Relaxed crystal structures

NbSe2I2 (C2/m), relaxed in optB86b-vdW:
{"group": "C2/m", "cell": {"a": 7.134, "b": 12.066, "c": 7.408, "beta": 110.2}, "sites": [["Nb", "4g", 0, 0.1216, 0], ["Se", "4i", 0.1279, 0, 0.3172], ["Se", "4i", 0.3254, 0, 0.1251], ["I", "8j", 0.2346, 0.2034, 0.7631]]}

Cd5Se4I2 (P-4m2), relaxed in optB86b-vdW:
{"group": "P-4m2", "cell": {"a": 4.345, "c": 18.701}, "sites": [["Cd", "1a", 0, 0, 0], ["Se", "2g", 0, 0.5, 0.0818], ["Cd", "2f", 0.5, 0.5, 0.1637], ["Se", "2g", 0, 0.5, 0.7545], ["Cd", "2e", 0, 0, 0.3272], ["I", "2g", 0, 0.5, 0.423]]}

Sn3Se2I2 (R-3m), relaxed in optB86b-vdW:
{"group": "R-3m", "cell": {"a": 4.333, "c": 41.965}, "sites": [["Sn", "3a", 0, 0, 0], ["Sn", "6c", 0, 0, 0.4143], ["Se", "6c", 0, 0, 0.2926], ["I", "6c", 0, 0, 0.1279]]}

InSeI (P3m1), relaxed in optB86b-vdW:
{"group": "P3m1", "cell": {"a": 4.134, "c": 7.016}, "sites": [["In", "1a", 0, 0, 0.2], ["I", "1a", 0, 0, 0.5813], ["Se", "1b", "1/3", "2/3", 0.0274]]}

Zn5Se4I2 (P-4m2), relaxed in optB86b-vdW:
{"group": "P-4m2", "cell": {"a": 4.054, "c": 17.682}, "sites": [["Zn", "1a", 0, 0, 0], ["Se", "2g", 0, 0.5, 0.0796], ["Zn", "2f", 0.5, 0.5, 0.1592], ["Se", "2g", 0, 0.5, 0.7611], ["Zn", "2e", 0, 0, 0.3182], ["I", "2g", 0, 0.5, 0.4128]]}

SbSeI (Pmn21), relaxed in optB86b-vdW:
{"group": "Pmn2_1", "cell": {"a": 4.052, "b": 12.139, "c": 4.158}, "sites": [["Sb", "2a", 0, 0.1558, 0.06], ["Se", "2a", 0, 0.8777, -0.0045], ["I", "2a", 0, 0.3823, 0.0522]]}

Cd5Se4I2 (Pm), relaxed in optB86b-vdW:
{"group": "Pm", "cell": {"a": 10.681, "b": 4.319, "c": 7.568, "beta": 90.58}, "sites": [["Cd", "1a", 0.333, 0, 0.345], ["Cd", "1a", 0.6798, 0, 0.6576], ["Cd", "1b", -0.0349, 0.5, 0.5101], ["Cd", "1b", 0.3378, 0.5, 0.7864], ["Cd", "1b", 0.652, 0.5, 0.1538], ["I", "1b", 0.9151, 0.5, 0.1408], ["Se", "1b", 0.2273, 0.5, 0.478], ["Se", "1b", 0.5792, 0.5, 0.8171], ["Se", "1a", 0.9205, 0, 0.6942], ["I", "1a", 0.2229, 0, -0.0152], ["Se", "1a", 0.5774, 0, 0.3292]]}

Cd5Se4I2 (P-3m1), relaxed in optB86b-vdW:
{"group": "P-3m1", "cell": {"a": 4.308, "c": 21.597}, "sites": [["Cd", "1a", 0, 0, 0], ["Se", "2d", "1/3", "2/3", 0.0623], ["Cd", "2d", "1/3", "2/3", 0.1791], ["Se", "2d", "2/3", "1/3", 0.2306], ["Cd", "2d", "2/3", "1/3", 0.3472], ["I", "2d", "1/3", "2/3", 0.4214]]}
